Relaxed crystal structures

BeUN2 (Cmcm), relaxed in r2SCAN:
{"group": "Cmcm", "cell": {"a": 3.14, "b": 10.407, "c": 5.178}, "sites": [["Be", "4c", 0, 0.1012, 0.25], ["U", "4c", 0, 0.3688, 0.25], ["N", "4a", 0, 0, 0], ["N", "4c", 0, 0.6997, 0.25]]}

BeUN2 (P4/mmm), relaxed in r2SCAN:
{"group": "P4/mmm", "cell": {"a": 3.659, "c": 3.102}, "sites": [["Be", "1a", 0, 0, 0], ["U", "1d", 0.5, 0.5, 0.5], ["N", "2f", 0, 0.5, 0]]}

Be2U2TiN5 (C2/m), relaxed in r2SCAN:
{"group": "C2/m", "cell": {"a": 10.476, "b": 3.126, "c": 7.037, "beta": 115.33}, "sites": [["U", "4i", 0.6891, 0, 0.2229], ["Be", "4i", 0.9481, 0, 0.1878], ["Ti", "2d", 0, 0.5, 0.5], ["N", "2a", 0, 0, 0], ["N", "4i", 0.3548, 0, 0.1904], ["N", "4i", 0.1062, 0, 0.4199]]}

UTaN3 (Cmcm), relaxed in r2SCAN:
{"group": "Cmcm", "cell": {"a": 3.138, "b": 10.215, "c": 7.507}, "sites": [["U", "4c", 0, 0.2548, 0.25], ["Ta", "4a", 0, 0, 0], ["N", "4c", 0, 0.9172, 0.25], ["N", "8f", 0, 0.6337, 0.0643]]}

U2TiTaN6 (C2/m), relaxed in r2SCAN:
{"group": "C2/m", "cell": {"a": 10.108, "b": 3.116, "c": 7.361, "beta": 90.91}, "sites": [["U", "4i", 0.2561, 0, 0.2617], ["Ta", "2a", 0, 0, 0], ["Ti", "2c", 0, 0, 0.5], ["N", "4i", 0.9166, 0, 0.2511], ["N", "4i", 0.6357, 0, 0.0701], ["N", "4i", 0.6374, 0, 0.4423]]}

UTaN3 (Pnma), relaxed in r2SCAN:
{"group": "Pnma", "cell": {"a": 5.969, "b": 3.15, "c": 13.04}, "sites": [["U", "4c", 0.2533, 0.25, 0.186], ["Ta", "4c", 0.6939, 0.25, 0.5717], ["N", "4c", 0.1094, 0.25, 0.3767], ["N", "4c", 0.838, 0.25, 0.9528], ["N", "4c", 0.5636, 0.25, 0.7151]]}

ScU2B3N3 (Cmcm), relaxed in r2SCAN:
{"group": "Cmcm", "cell": {"a": 10.625, "b": 11.679, "c": 3.235}, "sites": [["Sc", "4c", 0, 0.1396, 0.25], ["U", "8g", 0.3317, 0.1394, 0.25], ["B", "4c", 0, 0.4651, 0.25], ["B", "8g", 0.342, 0.465, 0.25], ["N", "4c", 0, 0.336, 0.25], ["N", "8g", 0.346, 0.3365, 0.25]]}

PaU2B3N3 (Cmcm), relaxed in r2SCAN:
{"group": "Cmcm", "cell": {"a": 11.064, "b": 11.809, "c": 3.303}, "sites": [["Pa", "4c", 0, 0.1364, 0.25], ["U", "8g", 0.3328, 0.1366, 0.25], ["B", "4c", 0, 0.464, 0.25], ["B", "8g", 0.3332, 0.4652, 0.25], ["N", "4c", 0, 0.3366, 0.25], ["N", "8g", 0.3339, 0.3369, 0.25]]}

U2TaWN6 (P-1), relaxed in r2SCAN:
{"group": "P-1", "cell": {"a": 5.322, "b": 6.285, "c": 7.459, "alpha": 89.97, "beta": 90.93, "gamma": 73.02}, "sites": [["Ta", "2i", -0.0005, 0.2477, -0.0035], ["W", "2i", -0.0321, 0.2578, 0.5062], ["U", "2i", 0.4997, 0.1248, 0.2587], ["U", "2i", 0.5194, 0.618, 0.2441], ["N", "2i", 0.8612, 0.2836, 0.253], ["N", "2i", 0.8336, 0.7923, 0.2548], ["N", "2i", 0.2706, 0.9313, 0.0664], ["N", "2i", 0.2692, 0.4347, 0.063], ["N", "2i", 0.2685, 0.9231, 0.4392], ["N", "2i", 0.2622, 0.4458, 0.4387]]}

U2TaWN6 (C2/m), relaxed in r2SCAN:
{"group": "C2/m", "cell": {"a": 10.138, "b": 3.123, "c": 7.481, "beta": 90.86}, "sites": [["U", "4i", 0.2536, 0, 0.2549], ["Ta", "2a", 0, 0, 0], ["W", "2c", 0, 0, 0.5], ["N", "4i", 0.9225, 0, 0.2523], ["N", "4i", 0.6347, 0, 0.0677], ["N", "4i", 0.632, 0, 0.4405]]}
